Relaxed structures: amorphous SiO2/HfO2 with an oxide layer of 75% La and 25% Ta

Each slab has the added oxide between SiO2 below and HfO2 above. Learned potentials melted, quenched and relaxed it. DFT then relaxed only its middle, for up to 12 steps.

A slab (Hf24La6O110Si24Ta2), relaxed in r2SCAN:
166
Lattice="10.5 0 0 0 10.5 0 0 0 30" pbc="T T F"
O 7.008 1.477 5.453
O 7.602 4.289 5.486
O 7.91 9.407 5.538
O 3.692 1.853 5.653
O 8.846 6.849 5.712
O 3.615 4.779 5.754
O 2.352 7.379 5.829
O 5.194 10.15 5.857
O 0.074 8.82 6.062
Si 6.789 10.482 6.098
Si 7.038 2.917 6.223
O 2.514 9.981 6.155
Si 9.007 8.393 6.264
Si 3.836 0.393 6.407
Si 3.943 3.288 6.408
Si 7.943 5.652 6.359
Si 1.629 8.667 6.55
Si 2.973 6.073 6.576
O 6.534 6.389 6.671
O 5.534 3.272 6.764
O 1.665 5.462 7.327
O 8.116 2.613 7.389
O 2.869 3.189 7.638
O 4.109 6.675 7.582
O 8.678 5.124 7.723
O 6.96 10.434 7.718
O 0.127 3.354 7.941
O 8.649 8.45 7.863
O 3.984 0.674 8.013
Si 5.672 6.67 8.002
Si 1.584 4.051 8.105
Si 9.042 3.619 8.237
O 1.655 8.47 8.176
Si 7.398 9.168 8.639
O 6.181 8.06 8.698
O 5.913 5.393 8.97
O 0.538 0.096 9.572
Si 3.76 0.455 9.626
Si 1.359 9.24 9.569
O 1.9 4.087 9.735
O 8.817 3.293 9.795
O 2.904 9.643 10.044
O 4.638 3.574 10.064
O 7.966 9.573 10.05
O 5.216 0.437 10.309
O 2.878 1.722 10.306
Si 5.511 4.891 10.444
O 0.586 8.086 10.449
Si 3.123 3.317 10.524
Si 7.91 3.333 11.159
O 6.899 4.574 11.197
La 0.345 1.639 11.261
O 7.108 1.971 11.325
O 4.608 5.768 11.469
Si 8.262 9.693 11.634
Si 5.955 0.846 11.718
Si 10.429 7.644 11.843
O 9.328 0.294 12.004
O 10.258 6.026 12.003
O 2.984 3.803 12.078
O 9.104 3.591 12.226
O 8.906 8.245 12.151
O 6.794 10.039 12.243
O 4.912 1.409 12.753
Si 3.753 5.153 12.758
O 0.935 8.207 12.982
Si 9.732 4.896 13.076
O 2.627 6.221 13.173
O 0.979 1.802 13.443
O 0.459 4.239 13.877
O 4.627 4.597 13.975
O 8.544 5.489 13.969
Si 1.722 7.256 14.058
La 3.647 2.299 14.387
Si 0.321 2.736 14.603
O 0.532 6.744 15.035
La 8.602 7.719 14.974
O 2.875 0.279 15.148
O 2.654 7.993 15.13
O 7.024 9.544 15.069
O 9.291 2.689 15.172
La 7.119 4.325 15.468
O 6.154 2.001 15.582
O 6.678 6.603 15.755
O 1.306 2.569 15.911
La 4.787 7.864 16.118
Ta 6.683 0.358 16.289
O 9.866 8.592 16.629
Ta 2.299 0.646 16.831
O 3.674 2.135 16.935
Hf 1.239 7.552 16.904
O 0.491 0.336 17.096
O 5.324 9.914 17.143
O 8.191 0.472 17.396
O 3.142 6.62 17.424
O 8.266 4.501 17.481
O 2.838 9.373 17.509
La 9.788 2.475 17.555
O 0.243 6.058 17.647
Hf 9.5 9.563 18.427
O 5.334 4.297 18.732
O 8.345 7.736 18.732
Hf 4.108 2.587 18.838
Hf 9.175 5.72 18.77
O 0.67 8.369 18.788
O 5.191 7.791 18.854
O 2.69 1.055 19.036
O 5.398 0.942 19.059
Hf 3.906 5.846 19.088
Hf 4.176 9.732 19.093
O 2.753 4.05 19.199
O 10.177 0.875 19.336
O 10.216 4.018 19.322
O 7.748 9.782 19.93
Hf 6.843 7.865 20.103
O 7.511 5.872 20.164
O 7.472 2.594 20.251
O 2.358 6.277 20.255
O 2.596 9.412 20.38
Hf 1.217 0.653 20.502
Hf 6.374 4.249 20.539
Hf 1.208 4.446 20.498
Hf 6.682 0.815 20.61
Hf 1.241 7.901 20.633
O 5.007 5.944 20.841
O 10.351 6.16 20.794
O 5.342 9.538 20.833
O 4.867 2.679 20.864
O 10.435 9.501 20.949
O 1.103 2.542 21.088
O 3.149 0.816 22.445
O 8.399 0.798 22.444
O 3.15 4.31 22.438
O 8.399 4.299 22.439
O 3.149 7.818 22.441
O 8.399 7.802 22.442
O 0.428 0.809 22.64
O 5.679 0.807 22.637
O 0.428 4.306 22.64
O 5.678 4.307 22.634
O 0.426 7.811 22.641
O 5.678 7.81 22.636
Hf 4.563 2.557 22.923
Hf 9.814 2.556 22.925
Hf 4.566 6.058 22.919
Hf 9.816 6.056 22.925
Hf 4.562 9.559 22.927
Hf 9.812 9.559 22.928
Hf 1.899 0.811 24.031
Hf 7.148 0.802 24.028
Hf 1.904 4.309 24.026
Hf 7.151 4.301 24.024
Hf 1.901 7.812 24.028
Hf 7.149 7.802 24.027
O 3.197 2.565 24.4
O 8.443 2.55 24.397
O 8.448 6.046 24.397
O 3.2 6.062 24.392
O 6.006 6.055 24.448
O 8.443 9.547 24.402
O 3.195 9.563 24.401
O 0.753 2.561 24.456
O 6.002 2.555 24.451
O 0.759 6.061 24.451
O 0.752 9.564 24.457
O 6.001 9.555 24.455

A slab (Hf24La6O110Si24Ta2), relaxed in r2SCAN:
166
Lattice="10.5 0 0 0 10.5 0 0 0 30" pbc="T T F"
O 9.705 2.914 5.539
O 0.666 5.363 5.457
O 2.442 7.147 5.827
O 4.953 0.424 5.897
O 10.183 0.298 5.966
O 7.594 1.298 5.977
O 0.193 8.203 6.063
O 2.316 9.972 6.064
Si 9.18 1.547 6.316
Si 10.303 4.247 6.272
O 4.221 5.457 6.305
Si 0.956 6.766 6.28
O 5.508 2.968 6.433
O 4.506 8.368 6.525
Si 0.749 9.684 6.529
Si 6.073 1.426 6.58
O 6.653 5.391 6.57
Si 3.874 9.891 6.6
O 9.153 5.271 6.731
Si 3.725 6.947 6.763
Si 5.353 4.503 6.95
O 0.578 3.699 7.594
Si 7.882 5.614 7.576
O 9.308 1.839 7.914
O 0.909 6.389 7.879
O 6.154 0.969 8.145
O 7.91 7.113 8.226
O 0.769 9.697 8.162
O 3.804 10.355 8.164
O 3.369 6.848 8.359
O 5.13 4.514 8.571
Si 10.492 2.656 8.689
O 7.689 4.542 8.797
Si 4.909 0.551 9.114
O 1.204 1.643 9.067
Si 2.011 6.292 9.065
O 4.23 2.1 9.439
O 2.486 4.639 9.441
Si 1.156 0.08 9.452
Si 6.188 4.732 9.814
Si 7.614 7.182 9.854
O 9.963 3.301 10.082
Si 3.561 3.502 10.1
O 6.182 6.408 10.109
O 2.52 10.172 10.206
O 7.5 8.684 10.418
O 10.37 10.409 10.432
O 1.387 6.755 10.481
O 5.509 10.408 10.451
O 4.698 4.469 10.825
O 8.624 6.298 10.824
O 7.023 4.141 11.107
Si 6.81 9.88 11.303
O 7.98 0.58 11.364
O 2.823 2.783 11.389
Si 9.545 0.45 11.673
Si 10.149 3.457 11.674
O 4.079 8.429 11.734
Si 2.97 9.558 11.652
Si 7.937 5.209 11.883
O 0.792 4.574 11.97
Si 1.144 6.17 11.992
O 1.562 8.809 11.99
O 10.19 1.882 12.247
La 4.748 6.353 12.457
O 8.994 4.176 12.567
O 3.067 0.359 12.659
Si 3.343 2.014 12.726
O 6.49 9.578 12.833
O 2.428 6.16 12.949
O 10.476 7.088 12.855
O 9.792 9.853 12.905
O 7.173 6.058 13.023
Si 0.446 8.661 13.087
O 4.859 2.189 13.195
O 2.278 2.545 13.853
La 6.176 0.823 14.418
O 1.038 9.026 14.547
O 4.388 5.197 14.644
La 0.724 1.066 14.715
La 2.16 4.665 14.9
La 8.297 6.934 14.975
O 10.423 3.106 15.453
O 8.368 1.2 15.604
O 6.828 3.437 15.759
O 3.611 8.446 15.79
O 6.965 9.026 15.884
O 6.416 6.421 16.14
O 2.498 0.604 16.153
Ta 8.683 3.168 16.236
O 8.941 5.066 16.22
Hf 5.328 4.721 16.322
O 1.314 6.437 16.268
Hf 1.709 8.331 16.321
O 9.669 8.34 16.265
O 5.16 0.804 16.497
O 3.672 3.275 16.46
Hf 5.27 8.025 16.722
Hf 8.628 9.925 16.717
O 0.004 0.335 16.881
Ta 3.646 1.558 17.214
O 4.186 6.307 17.351
O 8.92 3.058 18.108
La 10.329 5.462 18.217
O 1.835 9.053 18.265
O 5.461 9.053 18.385
O 1.886 4.084 18.511
O 5.241 4.242 18.451
Hf 0.558 0.093 18.748
O 2.132 1.393 18.727
O 8.938 9.925 18.677
Hf 3.423 5.445 18.982
O 4.653 1.474 19.067
O 1.606 6.566 19.142
O 8.861 6.902 19.163
Hf 5.478 10.252 19.874
O 7.005 1.528 20.023
Hf 5.547 3.085 20.022
O 10.468 1.524 20.088
Hf 8.715 2.625 20.146
Hf 1.643 2.895 20.057
Hf 2.316 8.115 20.125
Hf 8.86 8.497 20.124
O 3.823 6.855 20.258
O 3.595 3.88 20.533
O 10.495 4.044 20.498
O 0.302 9.196 20.473
O 7.268 4.048 20.562
O 7.124 9.354 20.639
O 3.68 9.65 20.573
O 1.91 2.887 22.231
O 5.413 2.884 22.226
O 8.911 2.888 22.226
O 1.918 8.137 22.213
O 5.413 8.136 22.224
O 8.912 8.138 22.217
O 1.916 0.167 22.41
O 5.417 0.163 22.423
O 8.914 0.165 22.417
O 1.918 5.412 22.415
O 5.415 5.412 22.416
O 8.916 5.415 22.414
Hf 0.164 4.3 22.71
Hf 3.666 4.296 22.71
Hf 7.165 4.298 22.705
Hf 3.665 9.549 22.702
Hf 7.166 9.55 22.707
Hf 0.165 9.553 22.696
Hf 1.914 1.632 23.811
Hf 5.416 1.635 23.812
Hf 8.915 1.637 23.81
Hf 1.918 6.889 23.799
Hf 5.417 6.883 23.806
Hf 8.916 6.888 23.802
O 0.167 0.488 24.227
O 3.661 0.486 24.23
O 7.168 0.487 24.238
O 0.158 2.932 24.188
O 3.665 2.929 24.186
O 7.163 2.929 24.181
O 0.167 5.743 24.229
O 3.668 5.738 24.231
O 7.166 5.737 24.23
O 0.166 8.183 24.167
O 3.66 8.181 24.177
O 7.169 8.178 24.179

A slab (Hf24La6O110Si24Ta2), relaxed in r2SCAN:
166
Lattice="10.5 0 0 0 10.5 0 0 0 30" pbc="T T F"
O 9.567 7.525 5.289
O 6.724 8.22 5.268
O 1.742 6.793 5.745
O 4.538 7.1 5.788
Si 8.147 7.855 6.057
Si 5.357 8.448 6.206
Si 0.199 6.823 6.267
O 7.968 3.675 6.437
O 10.166 5.298 6.517
Si 3.17 6.574 6.517
O 4.016 9.436 6.548
O 6.979 1.038 6.73
O 5.403 3.307 6.718
O 3.407 5.007 6.769
O 8.493 9.266 6.839
O 7.877 6.436 6.902
Si 6.842 2.643 7.065
Si 8.683 5.002 7.123
O 6.141 8.973 7.563
Si 7.304 10.127 7.551
Si 4.506 4.257 7.684
O 0.11 7.643 7.669
O 3.148 7.397 7.922
Si 3.329 9.028 7.996
O 1.824 9.548 8.246
O 5.345 5.358 8.598
O 6.963 2.756 8.675
O 3.683 3.305 8.695
O 8.854 4.557 8.696
Si 0.592 8.653 8.833
O 7.638 0.006 9.077
O 9.391 1.949 9.323
O 4.172 9.455 9.312
O 10.077 9.801 9.316
Si 8.337 3.208 9.457
Si 9.023 0.416 9.799
Si 5.274 5.804 10.122
O 0.84 7.819 10.201
Si 3.656 3.226 10.347
O 6.771 6.194 10.537
O 4.309 7.05 10.543
Si 4.609 8.671 10.674
O 2.18 3.568 10.805
O 4.614 4.568 10.945
O 4.54 2.074 11.036
O 8.13 3.425 11.024
O 8.782 7.854 10.985
O 6.202 8.701 11.078
O 8.553 0.49 11.35
Si 7.277 7.492 11.396
Si 10.339 7.577 11.493
O 3.683 9.19 11.873
La 0.307 3.813 12.013
O 0.043 6.107 12.046
La 6.456 2.311 12.204
O 0.38 1.466 12.303
O 0.067 8.776 12.603
O 7.16 7.014 12.951
Ta 9.39 0.85 13.102
O 6.382 4.463 13.248
La 4.121 5.51 13.324
O 2.218 4.117 13.544
Si 3.503 9.097 13.489
O 7.344 0.257 13.554
O 8.885 2.453 13.866
Si 7.134 5.713 13.968
O 3.452 7.545 13.982
O 2.105 9.758 13.95
Si 0.596 9.145 14.106
O 4.773 9.951 14.062
O 3.953 2.349 14.578
O 8.607 5.434 14.594
O 10.134 10.382 14.581
Si 6.287 10.221 14.682
Si 2.686 3.422 14.907
O 5.97 6.162 15.05
O 0.447 7.964 15.142
O 1.539 2.503 15.605
O 6.024 1.084 15.716
O 3.271 4.717 15.732
O 6.731 9.075 15.71
Si 4.453 1.465 15.884
Si 8.913 5.506 16.241
La 2.037 6.841 16.314
O 3.463 0.207 16.366
La 8.736 2.085 16.58
O 10.465 5.242 16.667
O 8.189 6.875 16.713
Hf 6.265 7.369 16.677
O 7.961 4.262 16.81
O 4.2 7.848 16.908
O 3.963 2.406 17.095
Ta 2.005 1.473 17.178
O 0.374 0.572 17.292
La 4.109 4.435 18.263
O 2.026 8.45 18.31
Hf 4.068 9.361 18.28
O 1.778 2.938 18.363
O 6.02 5.916 18.438
O 8.519 0.881 18.469
O 6.059 8.449 18.465
O 6.051 3.155 18.611
O 9.331 3.242 18.598
O 2.061 5.761 18.611
O 5.566 0.346 18.802
O 2.485 0.409 18.814
O 9.238 8.817 18.824
Hf 7.539 4.471 19.024
Hf 0.395 4.57 19.039
O 9.236 5.795 18.982
Hf 0.552 9.679 18.978
Hf 7.406 9.821 19.18
O 3.996 8.323 20.014
O 3.897 3.069 20.142
Hf 5.625 1.878 20.206
Hf 9.196 1.961 20.24
Hf 2.295 7.082 20.193
Hf 5.757 7.086 20.213
Hf 2.312 1.889 20.337
Hf 9.255 7.281 20.305
O 0.389 0.517 20.519
O 0.493 3.103 20.509
O 7.571 3.093 20.549
O 0.599 8.283 20.465
O 4.022 5.886 20.637
O 7.448 8.306 20.578
O 0.553 5.79 20.715
O 7.349 5.765 20.693
O 7.464 0.55 20.758
O 3.959 0.68 20.842
O 2.219 1.708 22.376
O 5.731 1.71 22.373
O 9.224 1.715 22.373
O 2.228 6.958 22.368
O 5.722 6.96 22.37
O 9.223 6.963 22.367
O 2.225 4.429 22.564
O 5.724 4.431 22.56
O 9.224 4.436 22.568
O 2.222 9.681 22.565
O 5.723 9.682 22.569
O 9.223 9.686 22.564
Hf 0.473 0.301 22.857
Hf 3.973 0.295 22.856
Hf 7.473 0.301 22.858
Hf 0.475 5.547 22.851
Hf 3.974 5.547 22.851
Hf 7.473 5.549 22.85
Hf 2.223 2.962 23.959
Hf 5.725 2.963 23.955
Hf 9.223 2.963 23.959
Hf 2.222 8.208 23.954
Hf 5.722 8.21 23.957
Hf 9.222 8.213 23.952
O 0.471 1.667 24.334
O 3.976 1.666 24.325
O 7.477 1.668 24.333
O 0.475 6.917 24.322
O 3.974 6.914 24.326
O 7.472 6.917 24.325
O 0.475 4.11 24.382
O 3.974 4.108 24.381
O 7.471 4.111 24.38
O 0.471 9.358 24.381
O 3.97 9.357 24.384
O 7.473 9.359 24.383

A slab (Hf24La6O110Si24Ta2), relaxed in r2SCAN:
166
Lattice="10.5 0 0 0 10.5 0 0 0 29" pbc="T T F"
O 8.241 4.316 5.013
O 5.349 4.508 5.145
O 0.232 5.026 5.132
O 10.277 2.437 5.534
O 2.716 5.594 5.546
O 0.695 7.567 5.602
Si 9.689 3.949 5.718
Si 6.854 4.629 5.827
O 0.072 10.287 5.781
Si 1.188 6.043 5.95
O 8.18 1.117 5.975
O 2.595 9.152 5.961
Si 3.985 4.705 6.071
O 5.634 1.477 6.194
Si 9.772 1.103 6.333
O 3.477 3.138 6.309
O 6.851 6.189 6.337
Si 0.996 9.025 6.269
O 5.046 8.304 6.774
Si 7.044 1.832 6.889
Si 4.295 1.884 7.007
O 6.988 3.467 6.979
Si 3.743 9.258 7.111
O 3.729 0.395 7.324
O 9.613 4.097 7.346
O 4.532 5.652 7.321
Si 5.669 6.847 7.277
O 0.929 5.877 7.561
O 0.747 9.041 7.88
O 9.845 1.242 7.984
O 7.288 1.22 8.385
O 4.702 2.615 8.391
Si 10.188 5.199 8.384
O 3.22 8.6 8.504
O 8.946 6.193 8.668
O 6.398 7.083 8.702
Si 8.728 1.237 9.151
Si 1.756 8.968 9.155
Si 7.568 6.239 9.534
O 7.035 4.7 9.571
O 0.218 4.612 9.799
Si 4.44 2.871 9.943
O 8.576 2.581 10.041
O 1.849 10.365 9.957
O 9.017 0.008 10.135
O 4.087 4.418 10.136
O 1.29 7.809 10.159
Si 7.267 3.415 10.493
O 3.26 2.002 10.583
O 5.881 2.561 10.685
O 7.596 6.936 10.967
Si 2.866 0.497 11.087
La 5.553 8.397 11.186
O 4.207 10.161 11.226
O 3.977 6.786 11.306
Si 0.479 4.889 11.386
Si 3.663 5.229 11.474
O 2.049 4.91 11.717
Si 0.8 7.743 11.706
Si 9.141 10.152 11.725
O 10.399 6.359 11.806
O 10.076 8.809 11.917
O 7.537 3.9 11.996
O 10.126 3.87 12.314
O 7.718 9.658 12.26
O 2.069 0.633 12.474
O 9.954 0.801 12.52
O 4.397 4.74 12.823
O 1.884 7.817 12.833
Si 8.725 3.725 13.112
La 8.339 7.509 13.292
Si 0.806 0.901 13.454
O 5.909 7.887 13.505
La 5.661 2.872 13.658
O 8.316 2.475 13.993
O 8.284 5.062 13.978
O 0.939 2.319 14.188
La 3.259 6.697 14.245
O 0.73 10.204 14.586
O 5.668 0.654 14.73
O 3.919 2.895 14.913
Hf 5.805 9.214 15.017
O 3.828 8.911 15.143
O 7.939 8.903 15.232
O 10.013 6.214 15.318
Si 8.674 5.389 15.579
O 1.726 7.722 15.692
O 2.823 0.905 15.781
Hf 2.064 2.94 15.752
O 2.038 4.991 15.775
Ta 2.072 9.649 15.87
O 6.21 3.056 16.118
O 7.452 6.345 16.138
La 8.435 1.629 16.263
Hf 4.731 1.522 16.471
O 8.545 4.098 16.481
Hf 0.964 6.288 16.903
O 6.054 8.598 16.946
O 0.512 2.4 16.977
Ta 8.012 8.228 17.079
O 6.396 0.716 17.392
O 3.572 2.84 17.533
Hf 6.563 4.574 17.498
O 1.297 9.692 17.526
O 8.964 9.854 17.533
O 5.031 5.784 17.71
O 9.539 7.128 17.687
O 3.999 10.304 17.8
O 0.339 4.898 18.253
O 2.303 6.851 18.409
O 8.751 2.419 18.467
Hf 5.726 9.866 18.775
Hf 0.235 2.862 18.87
O 6.029 3.137 18.944
O 7.692 5.342 18.962
O 7.41 8.481 18.966
Hf 3.976 6.396 19.247
O 1.981 2.027 19.475
Hf 3.875 2.707 19.506
Hf 9.412 6.02 19.47
La 2.355 10.062 19.514
Hf 8.963 9.74 19.616
O 7.269 0.472 19.892
Hf 7.549 2.397 19.948
O 4.635 8.197 19.884
O 10.124 0.847 20.074
O 4.623 0.885 20.082
O 4.222 4.561 20.135
O 9.952 8.009 20.139
O 9.848 4.2 20.263
O 3.403 2.691 21.763
O 8.653 2.684 21.764
O 3.402 6.186 21.763
O 8.652 6.188 21.763
O 3.401 9.684 21.762
O 8.651 9.687 21.764
O 0.683 2.685 21.959
O 5.931 2.686 21.961
O 0.681 6.181 21.96
O 5.931 6.187 21.959
O 0.679 9.684 21.96
O 5.932 9.687 21.96
Hf 4.819 0.935 22.244
Hf 10.068 0.936 22.246
Hf 4.817 4.436 22.246
Hf 10.067 4.433 22.247
Hf 4.817 7.937 22.245
Hf 10.066 7.933 22.245
Hf 2.155 2.685 23.35
Hf 2.155 6.183 23.35
Hf 7.403 6.186 23.349
Hf 2.154 9.683 23.347
Hf 7.405 2.685 23.35
Hf 7.405 9.685 23.351
O 3.451 0.937 23.715
O 8.702 0.939 23.721
O 3.451 4.438 23.722
O 8.699 4.436 23.718
O 3.452 7.935 23.72
O 8.702 7.936 23.722
O 1.01 0.935 23.773
O 6.259 0.935 23.775
O 1.008 4.433 23.776
O 6.258 4.437 23.773
O 1.01 7.933 23.77
O 6.26 7.938 23.773

A slab (Hf24La6O110Si24Ta2), relaxed in r2SCAN:
166
Lattice="10.5 0 0 0 10.5 0 0 0 30" pbc="T T F"
O 6.974 1.133 5.439
O 4.211 0.313 5.62
O 9.504 0.503 5.629
O 8.792 3.213 5.629
O 1.548 0.157 5.663
Si 8.408 1.641 6.028
O 10.424 8.464 6.157
Si 5.689 0.572 6.29
Si 2.854 0.858 6.335
O 9.564 5.928 6.277
Si 0.152 10.073 6.323
O 3.076 2.492 6.41
Si 8.686 4.574 6.574
O 7.142 5.053 6.556
O 6.045 9.573 6.784
Si 9.586 7.378 7.054
O 4.683 4.481 7.173
O 8.088 7.968 7.154
O 5.433 1.809 7.326
Si 4.251 2.934 7.472
Si 5.97 5.375 7.62
O 8.391 1.663 7.663
O 5.741 6.997 7.699
Si 6.633 8.383 7.697
O 2.651 0.529 7.946
O 0.504 2.255 8.001
O 0.215 10.229 7.958
O 9.149 4.119 8.068
Si 9.465 2.589 8.464
Si 1.196 0.878 8.58
O 10.138 7.206 8.588
O 3.826 2.789 9.012
O 6.43 4.784 9.055
O 6.766 9.087 9.139
Si 5.102 3.9 9.839
O 9.178 2.567 10.055
Si 10.463 6.816 10.113
O 8.124 0.35 10.221
O 1.264 0.803 10.181
O 10.34 5.242 10.519
Si 6.902 9.857 10.522
O 1.444 7.351 10.564
O 4.498 5.109 10.72
O 5.739 2.824 10.819
O 9.234 7.571 10.832
O 5.594 0.203 10.997
Si 8.629 1.536 11.182
O 6.715 6.62 11.187
O 4.148 7.609 11.288
O 0.925 3.038 11.494
Si 0.904 1.43 11.634
Si 5.151 6.328 11.63
Si 2.566 7.519 11.746
Si 5.791 1.58 11.831
Si 10.313 4.212 11.78
Si 7.96 7.472 11.793
O 7.339 9.003 11.861
O 9.876 1.035 12.061
O 7.391 1.667 12.269
O 8.923 3.722 12.405
O 2.683 6.152 12.594
O 2.094 8.72 12.697
O 1.805 0.794 12.797
O 0.526 4.998 13.041
O 4.957 1.718 13.172
O 5.339 5.961 13.185
O 2.966 3.592 13.342
O 8.583 7.261 13.265
Si 2.113 4.925 13.426
Si 1.58 9.916 13.686
O 10.482 9.68 14.091
La 7.966 2.996 14.43
Hf 8.48 9.091 14.354
Ta 4.12 2.688 14.708
O 6.575 7.968 14.863
O 7.47 0.149 15.005
O 5.329 4.018 15.018
O 1.964 5.312 15.012
La 9.906 6.084 15.137
Ta 5.875 6.193 15.075
O 2.381 10.052 15.064
O 7.597 5.332 15.198
O 3.951 7.156 15.226
O 9.93 3.621 15.284
O 4.795 1.357 15.925
Si 2.607 6.589 15.87
O 2.739 2.952 15.97
O 1.283 7.508 15.963
O 9.058 8.253 15.966
La 5.565 9.707 16.078
Hf 0.908 3.41 16.653
La 0.647 9.635 16.657
O 0.407 1.537 16.937
O 5.622 6.231 16.95
O 2.841 5.971 17.345
O 0.166 5.266 17.386
O 6.202 0.245 18.26
La 4.111 1.716 18.291
La 7.584 6.779 18.356
O 5.67 8.318 18.403
O 2.17 0.264 18.51
O 2.406 8.194 18.549
O 9.406 0.062 18.632
O 6.243 2.838 18.618
O 1.912 3.058 18.563
O 9.83 7.823 18.596
O 9.361 2.684 18.732
Hf 4.192 6.868 18.663
Hf 1.005 6.612 18.77
Hf 7.716 1.337 19.043
Hf 0.541 1.374 19.056
O 5.488 5.702 19.535
O 7.899 5.077 19.822
O 2.782 5.84 19.782
O 0.436 5.184 20.117
Hf 5.865 9.419 20.132
O 4.211 0.092 20.164
Hf 6.085 3.995 20.206
Hf 9.492 9.128 20.186
Hf 2.464 9.42 20.178
Hf 9.408 3.945 20.275
Hf 2.266 4.056 20.292
O 7.616 0.002 20.49
O 4.137 3.123 20.47
O 7.69 7.972 20.492
O 0.642 10.434 20.512
O 4.196 8.037 20.595
O 7.696 2.647 20.745
O 0.659 2.654 20.74
O 0.757 7.902 20.671
O 2.421 3.854 22.336
O 5.933 3.852 22.338
O 9.429 3.854 22.339
O 2.425 9.101 22.331
O 5.933 9.101 22.333
O 9.428 9.102 22.332
O 2.424 1.325 22.53
O 5.929 1.324 22.528
O 9.426 1.325 22.533
O 2.427 6.574 22.531
O 5.926 6.572 22.527
O 9.425 6.573 22.531
Hf 0.675 2.441 22.822
Hf 4.176 2.438 22.815
Hf 7.678 2.442 22.82
Hf 0.675 7.688 22.813
Hf 4.177 7.688 22.816
Hf 7.676 7.69 22.814
Hf 2.425 5.102 23.922
Hf 5.926 5.104 23.922
Hf 9.425 5.103 23.924
Hf 2.425 10.349 23.918
Hf 9.426 10.35 23.919
Hf 5.928 10.353 23.918
O 0.675 0.996 24.348
O 4.177 0.997 24.34
O 7.675 0.999 24.347
O 0.678 3.806 24.298
O 4.173 3.807 24.286
O 7.681 3.808 24.297
O 0.674 6.249 24.346
O 4.177 6.25 24.348
O 7.672 6.251 24.345
O 0.678 9.053 24.288
O 4.177 9.056 24.286
O 7.679 9.056 24.289
